Relaxed structures from a DFT study of the aqueous equilibrium [Sb(HO2)2(OH)4]⁻ + H2O2 ⇌ [Sb(HO2)3(OH)3]⁻ + H2O; ligand, in any protonation state: peroxide

They can include metastable forms and fragments. Learned potentials proposed many of the starting structures.

A dissolved species (6 H, 9 O and 1 Sb atoms, charge -1, singlet), relaxed in B3LYP-D4 in a continuum of water:
16
pbc="F F F"
Sb 0.147 -0.283 0.505
O 0.084 -2.474 -1.448
O -0.393 -2.182 -0.117
O 1.161 0.606 -2.14
O -0.091 0.281 -1.503
O -2.308 1.313 0.863
O -1.92 -0.038 0.544
O 2.096 -0.594 0.242
O 0.464 1.585 1.137
O 0.217 -1.112 2.318
H -0.16 -1.667 -1.951
H 1.221 1.571 -2.016
H -2.496 1.695 -0.014
H 2.331 -0.276 -0.65
H -0.411 2.008 1.235
H 0.057 -0.433 2.995

A dissolved species (6 H, 9 O and 1 Sb atoms, charge -1, singlet), relaxed in B3LYP-D4 in a continuum of water:
16
pbc="F F F"
Sb 0.134 -0.371 0.292
O -1.366 0.431 -2.136
O -1.071 -0.745 -1.357
O 2.982 -0.671 -0.256
O 1.727 -1.166 -0.763
O -2.405 1.037 0.578
O -1.489 0.283 1.397
O 0.549 1.488 -0.349
O 1.227 -0.062 1.932
O -0.306 -2.271 0.785
H -2.086 0.84 -1.616
H 3.13 0.135 -0.784
H -2.096 1.954 0.699
H 2.165 -0.169 1.691
H 0.126 1.61 -1.218
H -1.222 -2.323 1.104

A dissolved species (6 H, 9 O and 1 Sb atoms, charge -1, singlet), relaxed in B3LYP-D4 in a continuum of water:
16
pbc="F F F"
Sb 0.226 -0.177 0.29
O -1.139 -2.701 -0.373
O -0.043 -1.882 -0.854
O -0.604 2.224 -1.181
O -0.265 0.85 -1.453
O 2.545 0.942 -1.108
O 2.13 -0.3 -0.507
O 0.796 -1.178 1.919
O -1.75 -0.277 0.69
O 0.565 1.5 1.303
H 1.864 1.092 -1.795
H -1.572 2.189 -1.074
H -1.781 -2.03 -0.041
H 0.246 2.244 0.76
H -1.899 -0.366 1.647
H 0.681 -2.132 1.778

A dissolved species (6 H, 9 O and 1 Sb atoms, charge -1, singlet), relaxed in B3LYP-D4 in a continuum of water:
16
pbc="F F F"
Sb 0.168 -0.321 0.378
O -1.625 0.282 -1.846
O -0.835 -0.831 -1.369
O 2.927 -0.111 -0.574
O 1.895 -1.116 -0.408
O -2.745 -0.027 0.688
O -1.52 0.57 1.149
O 0.654 1.358 -0.674
O 1.033 0.277 2.072
O -0.206 -2.145 1.098
H -0.973 1.018 -1.859
H 2.414 0.672 -0.885
H -2.773 0.247 -0.256
H 1.967 0.493 1.911
H 0.624 2.151 -0.114
H -1.006 -2.517 0.689

A dissolved species with 12 outer waters (30 H, 21 O and 1 Sb atoms, charge -1, singlet), relaxed in B3LYP-D4 in a continuum of water:
52
pbc="F F F"
Sb 0.888 -0.039 -0.192
O -0.947 0.528 -2.521
O 0.173 -0.294 -2.146
O 3.576 -0.601 -1.337
O 2.383 -1.269 -0.891
O -2.028 0.521 -0.077
O -0.772 1.098 0.303
O 1.75 1.673 -0.794
O 1.674 0.123 1.633
O 0.003 -1.725 0.409
H -0.515 1.407 -2.762
H 3.311 -0.279 -2.245
H -1.973 0.567 -1.064
H 2.62 0.395 1.545
H 1.825 2.307 -0.035
H -0.65 -2.109 -0.243
O -4.016 -3.071 0.484
H -4.857 -2.949 0.019
H -3.901 -2.249 1.03
O 1.875 3.472 1.29
H 0.981 3.388 1.699
H 1.919 4.384 0.965
O -2.433 -1.582 -3.518
H -1.991 -0.731 -3.311
H -3.375 -1.366 -3.587
O -1.791 -2.955 -1.162
H -2.614 -3.001 -0.619
H -2.049 -2.48 -1.985
O 2.43 0.077 -3.677
H 1.548 -0.013 -3.243
H 2.502 1.019 -3.893
O -1.097 -1.636 2.968
H -0.692 -0.833 3.369
H -0.686 -1.686 2.073
O -3.489 -0.821 1.94
H -3.113 -0.266 1.228
H -2.678 -1.131 2.418
O -0.637 2.891 2.318
H -0.83 2.266 1.577
H -1.353 3.544 2.308
O 4.326 0.719 1.007
H 4.381 1.679 0.884
H 4.158 0.361 0.107
O 0.475 2.699 -2.901
H 0.018 3.513 -2.641
H 1.003 2.423 -2.1
O 1.593 -3.701 1.462
H 1.038 -2.983 1.075
H 1.171 -3.899 2.311
O 0.242 0.659 3.856
H 0.842 0.482 3.089
H -0.22 1.473 3.576
